Relaxed structures: Cmcm Pd3Te2(110) on P63/mmc MoS2(0001)

2 cells of Pd3Te2(110) on 12 of MoS2(0001), with [1-10] along [11-20]; the film is strained by +3.5% and −4.3% in the plane and +0.6% along its normal. The learned potential PET-MAD placed the film on the substrate, for up to three pairs of terminations. DFT then relaxed up to 6 Å on each side of the interface, with the rest of the substrate held and the rest of the film rigid, and the same atoms of each slab alone.

The interface (48 Mo, 48 Pd, 96 S and 32 Te atoms), relaxed in r2SCAN+rVV10:
224
Lattice="-6.3495 0 0 0 -16.4966 0 0 0 51.2" pbc="T T F"
S -4.763 -15.579 6.891
S -1.589 -15.579 6.891
S -3.176 -12.829 6.891
S -0.001 -12.829 6.891
S -4.763 -10.08 6.891
S -1.589 -10.08 6.891
S -3.176 -7.33 6.891
S -0.001 -7.33 6.891
S -4.763 -4.581 6.891
S -1.589 -4.581 6.891
S -3.176 -1.832 6.891
S -0.001 -1.832 6.891
Mo -3.177 -14.663 8.447
Mo -0.002 -14.663 8.447
Mo -4.764 -11.914 8.447
Mo -1.59 -11.914 8.447
Mo -3.177 -9.164 8.447
Mo -0.002 -9.164 8.447
Mo -4.764 -6.415 8.447
Mo -1.59 -6.415 8.447
Mo -3.177 -3.666 8.447
Mo -0.002 -3.666 8.447
Mo -4.764 -0.916 8.447
Mo -1.59 -0.916 8.447
S -4.764 -15.578 10.002
S -1.589 -15.578 10.002
S -3.177 -12.829 10.002
S -0.002 -12.829 10.002
S -4.764 -10.079 10.002
S -1.589 -10.079 10.002
S -3.177 -7.33 10.002
S -0.002 -7.33 10.002
S -4.764 -4.58 10.002
S -1.589 -4.58 10.002
S -3.177 -1.831 10.002
S -0.002 -1.831 10.002
S -3.175 -14.664 13.052
S 0 -14.664 13.052
S -4.762 -11.914 13.052
S -1.587 -11.914 13.052
S -3.175 -9.165 13.052
S 0 -9.165 13.052
S -4.762 -6.415 13.052
S -1.587 -6.415 13.052
S -3.175 -3.666 13.052
S 0 -3.666 13.052
S -4.762 -0.916 13.052
S -1.587 -0.916 13.052
Mo -4.762 -15.58 14.608
Mo -1.587 -15.58 14.608
Mo -3.175 -12.831 14.608
Mo 0 -12.831 14.608
Mo -4.762 -10.081 14.608
Mo -1.587 -10.081 14.608
Mo -3.175 -7.332 14.608
Mo 0 -7.332 14.608
Mo -4.762 -4.582 14.608
Mo -1.587 -4.582 14.608
Mo -3.175 -1.833 14.608
Mo 0 -1.833 14.608
S -3.175 -14.664 16.163
S 0 -14.664 16.163
S -4.762 -11.914 16.163
S -1.587 -11.914 16.163
S -3.175 -9.165 16.163
S 0 -9.165 16.163
S -4.762 -6.415 16.163
S -1.587 -6.415 16.163
S -3.175 -3.666 16.163
S 0 -3.666 16.163
S -4.762 -0.916 16.163
S -1.587 -0.916 16.163
S -4.762 -15.58 19.253
S -1.587 -15.58 19.253
S -3.175 -12.831 19.253
S 0 -12.831 19.253
S -4.762 -10.081 19.253
S -1.587 -10.081 19.253
S -3.175 -7.332 19.253
S 0 -7.332 19.253
S -4.762 -4.582 19.253
S -1.587 -4.582 19.253
S -3.175 -1.833 19.253
S 0 -1.833 19.253
Mo -3.175 -14.664 20.809
Mo 0 -14.664 20.809
Mo -4.762 -11.914 20.809
Mo -1.587 -11.914 20.809
Mo -3.175 -9.165 20.809
Mo 0 -9.165 20.809
Mo -4.762 -6.415 20.809
Mo -1.587 -6.415 20.809
Mo -3.175 -3.666 20.809
Mo 0 -3.666 20.809
Mo -4.762 -0.916 20.809
Mo -1.587 -0.916 20.809
S -4.762 -15.58 22.364
S -1.587 -15.58 22.364
S -3.175 -12.831 22.364
S 0 -12.831 22.364
S -4.762 -10.081 22.364
S -1.587 -10.081 22.364
S -3.175 -7.332 22.364
S 0 -7.332 22.364
S -4.762 -4.582 22.364
S -1.587 -4.582 22.364
S -3.175 -1.833 22.364
S 0 -1.833 22.364
S -6.34 -14.663 25.368
S -3.16 -14.647 25.389
S -4.743 -11.906 25.41
S -1.595 -11.893 25.414
S -6.333 -9.174 25.419
S -3.15 -9.191 25.404
S -4.749 -6.404 25.379
S -1.569 -6.392 25.391
S -6.332 -3.657 25.431
S -3.142 -3.652 25.429
S -4.748 -0.937 25.422
S -1.585 -0.938 25.419
Mo -4.735 -15.584 26.93
Mo -1.586 -15.586 26.936
Mo -6.345 -12.812 26.934
Mo -6.333 -7.326 26.942
Mo -3.16 -7.346 26.915
Mo -3.173 -12.829 26.978
Mo -4.74 -10.083 26.973
Mo -1.569 -10.072 26.989
Mo -4.731 -4.577 26.961
Mo -1.564 -4.576 26.989
Mo -6.337 -1.824 26.987
Mo -3.169 -1.833 26.999
S -6.33 -14.66 28.379
S -3.163 -14.668 28.525
S -1.579 -11.918 28.532
S -3.164 -9.162 28.543
S -6.294 -9.136 28.546
S -4.722 -6.426 28.464
S -1.599 -6.44 28.479
S -1.58 -0.904 28.54
S -4.78 -11.911 28.558
S -6.293 -3.658 28.555
S -3.161 -3.666 28.56
S -4.772 -0.884 28.576
Pd -5.297 -12.015 30.956
Pd -5.422 -8.786 31.019
Te -0.035 -6.251 31.017
Pd -5.405 -3.731 31.034
Pd -5.302 -0.57 30.96
Te -0.049 -14.533 31.08
Pd -3.176 -10.373 31.639
Pd -3.169 -2.162 31.699
Pd -3.928 -14.527 31.803
Pd -3.938 -6.265 31.839
Pd -1.668 -16.146 32.349
Pd -1.669 -12.9 32.336
Te -0.674 -10.413 32.317
Te -0.667 -2.135 32.348
Pd -1.649 -7.856 32.37
Pd -1.648 -4.683 32.389
Te -4.052 -12.351 33.4
Te -4.066 -8.443 33.36
Te -4.064 -4.104 33.383
Te -4.049 -0.185 33.419
Te -1.012 -14.512 34.407
Te -1.022 -6.281 34.436
Pd -0.133 -8.902 34.642
Pd -0.132 -11.911 34.654
Pd -0.13 -3.653 34.663
Pd -0.132 -0.622 34.671
Pd -4.851 -14.517 35.06
Pd -4.856 -6.275 35.063
Pd -4.186 -10.392 35.395
Pd -4.184 -2.15 35.397
Pd -2.651 -16.054 35.881
Pd -2.652 -12.984 35.881
Pd -2.651 -7.806 35.881
Pd -2.652 -4.736 35.881
Te -1.696 -10.397 36.18
Te -1.696 -2.149 36.18
Te -5.092 -12.456 37.127
Te -5.095 -8.336 37.127
Te -5.092 -4.208 37.127
Te -5.095 -0.087 37.127
Te -2.141 -14.519 38.074
Te -2.141 -6.271 38.074
Pd -1.182 -11.929 38.374
Pd -1.183 -8.868 38.377
Pd -1.182 -3.681 38.374
Pd -1.183 -0.62 38.377
Pd -6 -14.523 38.879
Pd -6 -6.275 38.879
Pd -5.269 -10.397 39.107
Pd -5.269 -2.148 39.107
Pd -3.703 -16.042 39.657
Pd -3.701 -12.997 39.662
Pd -3.703 -7.794 39.657
Pd -3.701 -4.748 39.662
Te -2.778 -10.398 39.977
Te -2.778 -2.15 39.977
Te -6.181 -12.444 40.792
Te -6.179 -8.351 40.792
Te -6.181 -4.195 40.792
Te -6.179 -0.103 40.792
Te -3.118 -14.526 41.892
Te -3.118 -6.278 41.892
Pd -2.178 -11.877 42.246
Pd -2.179 -8.925 42.247
Pd -2.178 -3.629 42.246
Pd -2.179 -0.676 42.247
Pd -0.559 -14.526 42.579
Pd -0.559 -6.278 42.579
Pd -6.205 -10.402 42.989
Pd -6.205 -2.154 42.989
Pd -4.7 -16.237 43.127
Pd -4.697 -12.812 43.122
Pd -4.7 -7.989 43.127
Pd -4.697 -4.564 43.122
Te -3.706 -10.402 43.937
Te -3.706 -2.154 43.937
Te -0.654 -12.553 44.392
Te -0.656 -8.254 44.396
Te -0.654 -4.305 44.392
Te -0.656 -0.005 44.396

The strained slab of Cmcm Pd3Te2(110) alone (48 Pd and 32 Te atoms), relaxed in r2SCAN+rVV10:
80
Lattice="-6.3495 0 0 0 -16.4966 0 0 0 28" pbc="T T F"
Te -0.151 -14.524 7.051
Te -0.151 -6.277 7.051
Pd -5.558 -12.143 7.914
Pd -5.558 -8.657 7.915
Pd -5.558 -3.896 7.914
Pd -5.558 -0.408 7.916
Pd -4.145 -14.524 8.307
Pd -4.146 -6.276 8.307
Pd -3.407 -10.4 8.449
Pd -3.408 -2.151 8.449
Pd -1.77 -15.999 8.747
Pd -1.771 -13.048 8.746
Pd -1.77 -7.751 8.747
Pd -1.771 -4.8 8.746
Te -0.849 -10.4 8.867
Te -0.85 -2.152 8.867
Te -4.05 -12.465 10.022
Te -4.049 -8.334 10.024
Te -4.049 -4.216 10.022
Te -4.049 -0.085 10.024
Te -1.07 -14.522 10.897
Te -1.07 -6.274 10.897
Pd -0.172 -11.905 11.149
Pd -0.173 -8.893 11.148
Pd -0.172 -3.657 11.149
Pd -0.173 -0.645 11.147
Pd -4.93 -14.521 11.729
Pd -4.93 -6.273 11.728
Pd -4.193 -10.399 11.932
Pd -4.194 -2.15 11.932
Pd -2.657 -16.055 12.438
Pd -2.657 -12.985 12.438
Pd -2.657 -7.807 12.438
Pd -2.657 -4.737 12.438
Te -1.701 -10.398 12.738
Te -1.701 -2.15 12.738
Te -5.097 -12.457 13.684
Te -5.1 -8.337 13.684
Te -5.097 -4.209 13.684
Te -5.1 -0.088 13.684
Te -2.146 -14.52 14.631
Te -2.146 -6.272 14.631
Pd -1.187 -11.93 14.931
Pd -1.188 -8.869 14.934
Pd -1.187 -3.682 14.931
Pd -1.188 -0.621 14.934
Pd -6.005 -14.524 15.437
Pd -6.005 -6.276 15.437
Pd -5.274 -10.398 15.664
Pd -5.274 -2.149 15.664
Pd -3.708 -16.043 16.214
Pd -3.707 -12.998 16.219
Pd -3.708 -7.795 16.214
Pd -3.707 -4.749 16.219
Te -2.784 -10.399 16.534
Te -2.784 -2.151 16.534
Te -6.186 -12.444 17.349
Te -6.184 -8.352 17.349
Te -6.186 -4.196 17.349
Te -6.184 -0.104 17.349
Te -3.123 -14.527 18.449
Te -3.123 -6.279 18.449
Pd -2.183 -11.878 18.803
Pd -2.184 -8.925 18.804
Pd -2.183 -3.63 18.803
Pd -2.184 -0.677 18.804
Pd -0.564 -14.527 19.136
Pd -0.564 -6.279 19.136
Pd -6.211 -10.403 19.546
Pd -6.211 -2.155 19.546
Pd -4.705 -16.238 19.684
Pd -4.702 -12.813 19.679
Pd -4.705 -7.989 19.684
Pd -4.702 -4.565 19.679
Te -3.712 -10.403 20.494
Te -3.712 -2.155 20.494
Te -0.659 -12.554 20.95
Te -0.659 -4.306 20.95
Te -0.662 -8.255 20.953
Te -0.662 -0.006 20.953

The interface (48 Mo, 48 Pd, 96 S and 32 Te atoms), relaxed in r2SCAN+rVV10:
224
Lattice="-6.3495 0 0 0 -16.4966 0 0 0 51.84" pbc="T T F"
S -4.763 -15.579 6.562
S -1.589 -15.579 6.562
S -3.176 -12.829 6.562
S -0.001 -12.829 6.562
S -4.763 -10.08 6.562
S -1.589 -10.08 6.562
S -3.176 -7.33 6.562
S -0.001 -7.33 6.562
S -4.763 -4.581 6.562
S -1.589 -4.581 6.562
S -3.176 -1.832 6.562
S -0.001 -1.832 6.562
Mo -3.177 -14.663 8.118
Mo -0.002 -14.663 8.118
Mo -4.764 -11.914 8.118
Mo -1.59 -11.914 8.118
Mo -3.177 -9.164 8.118
Mo -0.002 -9.164 8.118
Mo -4.764 -6.415 8.118
Mo -1.59 -6.415 8.118
Mo -3.177 -3.666 8.118
Mo -0.002 -3.666 8.118
Mo -4.764 -0.916 8.118
Mo -1.59 -0.916 8.118
S -4.764 -15.578 9.674
S -1.589 -15.578 9.674
S -3.177 -12.829 9.674
S -0.002 -12.829 9.674
S -4.764 -10.079 9.674
S -1.589 -10.079 9.674
S -3.177 -7.33 9.674
S -0.002 -7.33 9.674
S -4.764 -4.58 9.674
S -1.589 -4.58 9.674
S -3.177 -1.831 9.674
S -0.002 -1.831 9.674
S -3.175 -14.664 12.723
S 0 -14.664 12.723
S -4.762 -11.914 12.723
S -1.587 -11.914 12.723
S -3.175 -9.165 12.723
S 0 -9.165 12.723
S -4.762 -6.415 12.723
S -1.587 -6.415 12.723
S -3.175 -3.666 12.723
S 0 -3.666 12.723
S -4.762 -0.916 12.723
S -1.587 -0.916 12.723
Mo -4.762 -15.58 14.279
Mo -1.587 -15.58 14.279
Mo -3.175 -12.831 14.279
Mo 0 -12.831 14.279
Mo -4.762 -10.081 14.279
Mo -1.587 -10.081 14.279
Mo -3.175 -7.332 14.279
Mo 0 -7.332 14.279
Mo -4.762 -4.582 14.279
Mo -1.587 -4.582 14.279
Mo -3.175 -1.833 14.279
Mo 0 -1.833 14.279
S -3.175 -14.664 15.835
S 0 -14.664 15.835
S -4.762 -11.914 15.835
S -1.587 -11.914 15.835
S -3.175 -9.165 15.835
S 0 -9.165 15.835
S -4.762 -6.415 15.835
S -1.587 -6.415 15.835
S -3.175 -3.666 15.835
S 0 -3.666 15.835
S -4.762 -0.916 15.835
S -1.587 -0.916 15.835
S -4.762 -15.58 18.924
S -1.587 -15.58 18.924
S -3.175 -12.831 18.924
S 0 -12.831 18.924
S -4.762 -10.081 18.924
S -1.587 -10.081 18.924
S -3.175 -7.332 18.924
S 0 -7.332 18.924
S -4.762 -4.582 18.924
S -1.587 -4.582 18.924
S -3.175 -1.833 18.924
S 0 -1.833 18.924
Mo -3.175 -14.664 20.48
Mo 0 -14.664 20.48
Mo -4.762 -11.914 20.48
Mo -1.587 -11.914 20.48
Mo -3.175 -9.165 20.48
Mo 0 -9.165 20.48
Mo -4.762 -6.415 20.48
Mo -1.587 -6.415 20.48
Mo -3.175 -3.666 20.48
Mo 0 -3.666 20.48
Mo -4.762 -0.916 20.48
Mo -1.587 -0.916 20.48
S -4.762 -15.58 22.036
S -1.587 -15.58 22.036
S -3.175 -12.831 22.036
S 0 -12.831 22.036
S -4.762 -10.081 22.036
S -1.587 -10.081 22.036
S -3.175 -7.332 22.036
S 0 -7.332 22.036
S -4.762 -4.582 22.036
S -1.587 -4.582 22.036
S -3.175 -1.833 22.036
S 0 -1.833 22.036
S -6.336 -14.688 25.074
S -3.165 -14.694 25.078
S -4.748 -11.939 25.075
S -1.586 -11.936 25.077
S -6.346 -9.188 25.081
S -3.168 -9.179 25.086
S -4.762 -6.433 25.101
S -1.591 -6.431 25.103
S -6.345 -3.694 25.115
S -3.174 -3.697 25.109
S -1.578 -0.956 25.092
S -4.761 -0.95 25.096
Mo -4.752 -15.606 26.639
Mo -1.574 -15.609 26.628
Mo -3.166 -12.859 26.636
Mo -6.342 -12.845 26.624
Mo -4.75 -10.111 26.63
Mo -1.587 -10.11 26.636
Mo -0.002 -7.361 26.645
Mo -3.177 -7.358 26.654
Mo -4.76 -4.609 26.67
Mo -1.586 -4.604 26.669
Mo -6.343 -1.859 26.663
Mo -3.172 -1.859 26.65
S -6.34 -14.666 28.169
S -3.154 -14.697 28.177
S -4.754 -11.941 28.193
S -1.581 -11.942 28.198
S -6.339 -9.213 28.174
S -3.171 -9.199 28.207
S -4.772 -6.455 28.205
S -1.59 -6.445 28.21
S -6.347 -3.689 28.233
S -3.172 -3.683 28.225
S -4.752 -0.934 28.214
S -1.589 -0.937 28.199
Te -0.312 -16.121 31.098
Te -0.329 -7.784 31.091
Te -3.596 -13.864 31.487
Te -3.558 -5.624 31.475
Pd -2.643 -16.348 32.246
Pd -2.616 -11.512 32.228
Pd -2.641 -8.098 32.247
Pd -2.606 -3.265 32.249
Pd -1.143 -13.951 32.513
Pd -1.139 -5.689 32.56
Pd -0.449 -9.829 32.77
Pd -0.455 -1.595 32.827
Pd -5.146 -4.18 33.15
Pd -5.135 -15.367 33.16
Pd -5.16 -12.42 33.154
Pd -5.127 -7.119 33.16
Te -4.257 -9.848 33.331
Te -4.251 -1.602 33.34
Te -1.134 -11.907 34.383
Te -1.117 -3.664 34.419
Te -1.141 -15.953 34.601
Te -1.133 -7.724 34.6
Te -4.472 -13.911 35.36
Te -4.467 -5.664 35.361
Pd -3.652 -8.298 35.534
Pd -3.651 -0.047 35.538
Pd -3.586 -11.292 35.6
Pd -3.581 -3.046 35.605
Pd -2.007 -13.885 36.221
Pd -2.005 -5.649 36.221
Pd -1.276 -9.808 36.417
Pd -1.275 -1.548 36.411
Pd -6.074 -15.437 36.895
Pd -6.074 -12.367 36.895
Pd -6.074 -7.188 36.895
Pd -6.074 -4.118 36.895
Te -5.118 -9.78 37.194
Te -5.118 -1.531 37.194
Te -2.168 -15.966 38.141
Te -2.165 -11.838 38.141
Te -2.168 -7.718 38.141
Te -2.165 -3.59 38.141
Te -5.563 -13.902 39.088
Te -5.563 -5.653 39.088
Pd -4.604 -11.312 39.388
Pd -4.606 -8.25 39.391
Pd -4.604 -3.063 39.388
Pd -4.606 -0.002 39.391
Pd -3.073 -13.905 39.894
Pd -3.073 -5.657 39.894
Pd -2.31 -9.757 40.071
Pd -2.31 -1.508 40.071
Pd -0.78 -15.398 40.682
Pd -0.735 -12.39 40.691
Pd -0.78 -7.15 40.682
Pd -0.735 -4.142 40.691
Te -6.19 -9.785 40.953
Te -6.19 -1.536 40.953
Te -3.213 -11.8 41.719
Te -3.213 -3.552 41.719
Te -3.252 -15.993 41.92
Te -3.252 -7.745 41.92
Te -0.086 -13.908 42.937
Te -0.086 -5.66 42.937
Pd -5.547 -11.18 43.194
Pd -5.568 -8.274 43.161
Pd -5.547 -2.932 43.194
Pd -5.568 -0.026 43.161
Pd -3.883 -13.869 43.51
Pd -3.883 -5.621 43.51
Pd -3.22 -9.747 43.8
Pd -3.22 -1.498 43.8
Pd -1.73 -15.578 44.006
Pd -1.687 -12.149 44.038
Pd -1.73 -7.33 44.006
Pd -1.687 -3.901 44.038
Te -0.784 -9.69 44.865
Te -0.784 -1.441 44.865
Te -3.986 -11.876 45.3
Te -3.986 -3.628 45.3

The strained slab of Cmcm Pd3Te2(110) alone (48 Pd and 32 Te atoms), relaxed in r2SCAN+rVV10:
80
Lattice="-6.3495 0 0 0 -16.4966 0 0 0 28" pbc="T T F"
Te -0.385 -16.085 6.883
Te -0.387 -7.836 6.883
Te -3.61 -13.911 7.311
Te -3.611 -5.661 7.311
Pd -2.668 -16.363 8.127
Pd -2.669 -8.114 8.129
Pd -2.653 -11.566 8.159
Pd -2.654 -3.317 8.159
Pd -1.176 -13.973 8.39
Pd -1.177 -5.724 8.39
Pd -0.485 -9.841 8.637
Pd -0.484 -1.594 8.637
Pd -5.184 -15.407 8.983
Pd -5.186 -12.468 9.016
Pd -5.186 -7.159 8.983
Pd -5.187 -4.219 9.017
Te -4.292 -9.873 9.2
Te -4.292 -1.624 9.201
Te -1.134 -11.927 10.268
Te -1.134 -3.678 10.268
Te -1.162 -15.993 10.458
Te -1.162 -7.745 10.458
Te -4.501 -13.962 11.208
Te -4.501 -5.713 11.208
Pd -3.679 -8.338 11.395
Pd -3.678 -0.089 11.397
Pd -3.616 -11.335 11.459
Pd -3.616 -3.086 11.459
Pd -2.037 -13.929 12.074
Pd -2.037 -5.68 12.074
Pd -1.308 -9.838 12.276
Pd -1.307 -1.589 12.276
Pd -6.105 -15.484 12.755
Pd -6.105 -12.414 12.755
Pd -6.105 -7.235 12.755
Pd -6.105 -4.165 12.755
Te -5.149 -9.827 13.054
Te -5.149 -1.578 13.054
Te -2.199 -16.013 14
Te -2.196 -11.885 14.001
Te -2.199 -7.765 14
Te -2.196 -3.637 14.001
Te -5.594 -13.949 14.948
Te -5.594 -5.7 14.948
Pd -4.635 -11.359 15.248
Pd -4.635 -3.11 15.248
Pd -4.636 -8.297 15.25
Pd -4.636 -0.049 15.25
Pd -3.104 -13.952 15.753
Pd -3.104 -5.704 15.753
Pd -2.341 -9.804 15.931
Pd -2.341 -1.555 15.931
Pd -0.811 -15.445 16.541
Pd -0.811 -7.197 16.541
Pd -0.766 -12.437 16.551
Pd -0.766 -4.189 16.551
Te -6.221 -9.832 16.812
Te -6.221 -1.584 16.812
Te -3.244 -11.847 17.579
Te -3.244 -3.599 17.579
Te -3.283 -16.04 17.779
Te -3.283 -7.792 17.779
Te -0.117 -13.955 18.797
Te -0.117 -5.707 18.797
Pd -5.599 -8.321 19.021
Pd -5.599 -0.073 19.021
Pd -5.578 -11.227 19.054
Pd -5.578 -2.979 19.054
Pd -3.914 -13.916 19.37
Pd -3.914 -5.668 19.37
Pd -3.251 -9.794 19.659
Pd -3.251 -1.545 19.659
Pd -1.761 -15.625 19.866
Pd -1.718 -12.197 19.897
Pd -1.761 -7.377 19.866
Pd -1.718 -3.948 19.897
Te -0.815 -9.737 20.725
Te -0.815 -1.488 20.725
Te -4.016 -11.923 21.16
Te -4.016 -3.675 21.16

The interface (48 Mo, 48 Pd, 96 S and 32 Te atoms), relaxed in r2SCAN+rVV10:
224
Lattice="-6.3495 0 0 0 -16.4966 0 0 0 51.84" pbc="T T F"
S -4.763 -15.579 6.609
S -1.589 -15.579 6.609
S -3.176 -12.829 6.609
S -0.001 -12.829 6.609
S -4.763 -10.08 6.609
S -1.589 -10.08 6.609
S -3.176 -7.33 6.609
S -0.001 -7.33 6.609
S -4.763 -4.581 6.609
S -1.589 -4.581 6.609
S -3.176 -1.832 6.609
S -0.001 -1.832 6.609
Mo -3.177 -14.663 8.164
Mo -0.002 -14.663 8.164
Mo -4.764 -11.914 8.164
Mo -1.59 -11.914 8.164
Mo -3.177 -9.164 8.164
Mo -0.002 -9.164 8.164
Mo -4.764 -6.415 8.164
Mo -1.59 -6.415 8.164
Mo -3.177 -3.666 8.164
Mo -0.002 -3.666 8.164
Mo -4.764 -0.916 8.164
Mo -1.59 -0.916 8.164
S -4.764 -15.578 9.72
S -1.589 -15.578 9.72
S -3.177 -12.829 9.72
S -0.002 -12.829 9.72
S -4.764 -10.079 9.72
S -1.589 -10.079 9.72
S -3.177 -7.33 9.72
S -0.002 -7.33 9.72
S -4.764 -4.58 9.72
S -1.589 -4.58 9.72
S -3.177 -1.831 9.72
S -0.002 -1.831 9.72
S -3.175 -14.664 12.77
S 0 -14.664 12.77
S -4.762 -11.914 12.77
S -1.587 -11.914 12.77
S -3.175 -9.165 12.77
S 0 -9.165 12.77
S -4.762 -6.415 12.77
S -1.587 -6.415 12.77
S -3.175 -3.666 12.77
S 0 -3.666 12.77
S -4.762 -0.916 12.77
S -1.587 -0.916 12.77
Mo -4.762 -15.58 14.326
Mo -1.587 -15.58 14.326
Mo -3.175 -12.831 14.326
Mo 0 -12.831 14.326
Mo -4.762 -10.081 14.326
Mo -1.587 -10.081 14.326
Mo -3.175 -7.332 14.326
Mo 0 -7.332 14.326
Mo -4.762 -4.582 14.326
Mo -1.587 -4.582 14.326
Mo -3.175 -1.833 14.326
Mo 0 -1.833 14.326
S -3.175 -14.664 15.881
S 0 -14.664 15.881
S -4.762 -11.914 15.881
S -1.587 -11.914 15.881
S -3.175 -9.165 15.881
S 0 -9.165 15.881
S -4.762 -6.415 15.881
S -1.587 -6.415 15.881
S -3.175 -3.666 15.881
S 0 -3.666 15.881
S -4.762 -0.916 15.881
S -1.587 -0.916 15.881
S -4.762 -15.58 18.971
S -1.587 -15.58 18.971
S -3.175 -12.831 18.971
S 0 -12.831 18.971
S -4.762 -10.081 18.971
S -1.587 -10.081 18.971
S -3.175 -7.332 18.971
S 0 -7.332 18.971
S -4.762 -4.582 18.971
S -1.587 -4.582 18.971
S -3.175 -1.833 18.971
S 0 -1.833 18.971
Mo -3.175 -14.664 20.527
Mo 0 -14.664 20.527
Mo -4.762 -11.914 20.527
Mo -1.587 -11.914 20.527
Mo -3.175 -9.165 20.527
Mo 0 -9.165 20.527
Mo -4.762 -6.415 20.527
Mo -1.587 -6.415 20.527
Mo -3.175 -3.666 20.527
Mo 0 -3.666 20.527
Mo -4.762 -0.916 20.527
Mo -1.587 -0.916 20.527
S -4.762 -15.58 22.082
S -1.587 -15.58 22.082
S -3.175 -12.831 22.082
S 0 -12.831 22.082
S -4.762 -10.081 22.082
S -1.587 -10.081 22.082
S -3.175 -7.332 22.082
S 0 -7.332 22.082
S -4.762 -4.582 22.082
S -1.587 -4.582 22.082
S -3.175 -1.833 22.082
S 0 -1.833 22.082
S -6.338 -14.665 25.143
S -3.168 -14.667 25.144
S -4.756 -11.905 25.134
S -1.582 -11.91 25.137
S -6.345 -9.16 25.142
S -3.166 -9.162 25.142
S -4.758 -6.413 25.139
S -1.583 -6.408 25.138
S -6.338 -3.655 25.144
S -3.17 -3.653 25.145
S -4.755 -0.914 25.158
S -1.58 -0.914 25.155
Mo -4.753 -15.577 26.707
Mo -1.578 -15.573 26.703
Mo -6.338 -12.825 26.689
Mo -3.175 -12.83 26.689
Mo -4.754 -10.075 26.695
Mo -1.58 -10.076 26.7
Mo -6.344 -7.328 26.695
Mo -3.173 -7.33 26.693
Mo -4.753 -4.584 26.696
Mo -1.581 -4.57 26.691
Mo -6.341 -1.829 26.712
Mo -3.169 -1.829 26.713
S -6.336 -14.649 28.249
S -4.755 -11.904 28.25
S -1.586 -11.922 28.231
S -1.589 -6.399 28.23
S -6.335 -3.673 28.25
S -3.167 -14.654 28.261
S -6.341 -9.16 28.256
S -3.167 -9.161 28.262
S -4.757 -6.419 28.255
S -3.169 -3.668 28.263
S -4.756 -0.911 28.277
S -1.581 -0.907 28.262
Te -1.327 -15.468 31.38
Te -1.254 -11.006 31.395
Te -1.246 -7.291 31.392
Te -1.318 -2.817 31.371
Te -4.676 -13.254 31.787
Te -4.668 -5.037 31.781
Pd -2.146 -13.23 32.469
Pd -2.137 -5.06 32.452
Pd -3.622 -10.874 32.605
Pd -3.615 -7.413 32.601
Pd -3.639 -15.579 32.677
Pd -3.631 -2.712 32.667
Pd -1.497 -0.897 33.222
Pd -1.455 -9.146 33.288
Pd -6.194 -14.733 33.504
Pd -6.152 -11.771 33.523
Pd -6.148 -6.516 33.52
Pd -6.188 -3.559 33.499
Te -5.214 -9.14 33.841
Te -5.243 -0.902 33.783
Te -2.171 -15.326 34.994
Te -2.177 -11.246 34.979
Te -2.175 -7.044 34.979
Te -2.171 -2.964 34.991
Te -5.527 -13.276 35.76
Te -5.527 -5.011 35.76
Pd -4.673 -15.904 36.003
Pd -4.659 -10.653 36.046
Pd -4.658 -7.634 36.048
Pd -4.669 -2.387 36.01
Pd -3.058 -13.27 36.619
Pd -3.058 -5.022 36.619
Pd -2.327 -9.144 36.846
Pd -2.327 -0.895 36.846
Pd -0.792 -14.801 37.348
Pd -0.793 -11.732 37.349
Pd -0.792 -6.553 37.348
Pd -0.793 -3.483 37.349
Te -6.186 -9.144 37.648
Te -6.186 -0.896 37.648
Te -3.235 -15.331 38.594
Te -3.233 -11.203 38.595
Te -3.235 -7.083 38.594
Te -3.233 -2.955 38.595
Te -0.281 -13.267 39.542
Te -0.281 -5.018 39.542
Pd -5.673 -15.863 39.844
Pd -5.672 -10.676 39.841
Pd -5.673 -7.615 39.844
Pd -5.672 -2.428 39.841
Pd -4.135 -13.272 40.353
Pd -4.135 -5.024 40.353
Pd -3.383 -9.147 40.559
Pd -3.383 -0.899 40.559
Pd -1.828 -14.764 41.136
Pd -1.827 -11.777 41.142
Pd -1.828 -6.515 41.136
Pd -1.827 -3.529 41.142
Te -0.896 -9.148 41.395
Te -0.896 -0.9 41.395
Te -4.311 -15.354 42.273
Te -4.312 -11.192 42.271
Te -4.311 -7.106 42.273
Te -4.312 -2.943 42.271
Te -1.109 -13.281 43.416
Te -1.109 -5.032 43.416
Pd -0.205 -15.937 43.588
Pd -0.205 -10.617 43.584
Pd -0.205 -7.689 43.588
Pd -0.205 -2.369 43.584
Pd -4.896 -13.275 43.803
Pd -4.896 -5.027 43.803
Pd -4.186 -9.153 43.986
Pd -4.186 -0.905 43.986
Pd -2.753 -15.027 44.333
Pd -2.748 -11.531 44.323
Pd -2.753 -6.779 44.333
Pd -2.748 -3.283 44.323
Te -1.845 -9.155 45.242
Te -1.845 -0.906 45.242
